Relaxed point defects in Zn3BeTe4 (P-43m)

Each is one defect in a periodic cell, named by the atoms that it adds and removes. Nearby atoms may have rearranged, and its site needn't be the most stable one. Unless it was free, the lattice is the bulk crystal's, which may come from another functional.

One Be vacancy (Be11Te48Zn36, charge -2), relaxed in r2SCAN+rVV10:
95
Lattice="5.9722 11.9444 5.9722 5.9722 5.9722 -11.9444 -5.9722 11.9444 -5.9722" pbc="T T T"
Zn 2.952 18.006 -14.962
Te 1.429 16.488 -13.397
Zn 2.975 14.936 -11.964
Be -0.004 17.898 -11.96
Zn 2.993 20.911 -11.945
Te 4.543 10.491 -10.515
Te 1.433 13.368 -10.521
Te -1.439 16.478 -10.513
Te 4.539 16.477 -10.514
Te 1.426 19.344 -10.522
Te 4.544 22.463 -10.51
Zn 6.057 8.925 -8.988
Zn 2.999 11.93 -8.971
Zn -0.025 14.896 -8.959
Zn 2.991 17.924 -8.959
Zn 0.001 20.898 -8.953
Zn 5.98 20.907 -8.957
Zn 5.891 26.898 -8.988
Zn 5.989 14.935 -8.947
Zn 2.988 23.898 -8.948
Te 4.552 7.392 -7.421
Te 1.427 10.505 -7.412
Te 7.402 10.529 -7.392
Te -1.449 13.363 -7.393
Te 4.546 13.366 -7.401
Te 1.431 16.469 -7.422
Te 7.428 16.479 -7.407
Te 4.556 19.335 -7.4
Te 1.43 22.455 -7.399
Te 7.401 22.469 -7.407
Te 4.548 25.303 -7.38
Zn 8.996 20.864 -6.059
Zn 2.986 8.927 -5.997
Be -0.017 11.925 -5.976
Be 5.968 11.929 -5.956
Zn 2.99 14.928 -5.971
Be 0.015 17.9 -5.975
Be 6.002 17.897 -5.973
Zn 2.997 20.897 -5.971
Be 5.973 23.867 -5.972
Zn -3.017 14.898 -5.888
Zn 8.99 14.95 -5.895
Te -4.584 13.337 -4.585
Te 10.54 16.51 -4.57
Te 1.436 19.329 -4.561
Te 7.424 19.334 -4.557
Te 1.424 7.394 -4.541
Te -1.454 10.515 -4.543
Te 4.524 10.497 -4.541
Te 1.423 13.37 -4.547
Te 7.385 13.357 -4.537
Te -1.42 16.5 -4.542
Te 4.546 16.481 -4.541
Te 4.554 22.45 -4.546
Zn 2.972 5.958 -2.97
Zn -0.022 8.959 -3
Zn 2.984 11.951 -2.98
Zn -0.002 14.936 -2.98
Zn 5.974 14.923 -2.973
Zn 8.988 17.837 -3.02
Zn -2.974 17.934 -2.973
Zn 2.995 17.925 -2.984
Zn 0.077 20.92 -2.953
Zn 5.979 20.869 -3.009
Zn 2.95 23.811 -2.956
Te 1.427 4.52 -1.429
Te -1.429 7.393 -1.428
Te 4.544 7.393 -1.425
Te 1.427 10.505 -1.436
Te -1.416 13.373 -1.416
Te 4.544 13.363 -1.415
Te 1.433 16.492 -1.43
Te 7.397 16.478 -1.417
Te 4.563 19.331 -1.425
Te -1.425 19.358 -1.425
Te 1.4 22.483 -1.405
Zn 2.955 20.927 -0.083
Be 0 5.943 0.002
Zn 2.995 8.966 0.014
Be 0.003 11.939 0.004
Be 5.97 11.925 0.031
Zn 2.987 14.938 0.007
Zn 8.938 14.901 0.01
Be 0.002 17.931 0.002
Be 5.97 17.895 0.001
Te 1.426 7.398 1.425
Te 1.419 13.376 1.417
Te 7.388 13.363 1.45
Te 4.538 16.496 1.431
Te 1.423 19.366 1.422
Te 4.537 10.505 1.456
Zn 3.019 12.03 3.019
Zn 5.887 14.89 3.024
Zn 2.968 17.933 2.968
Te 4.589 13.323 4.588
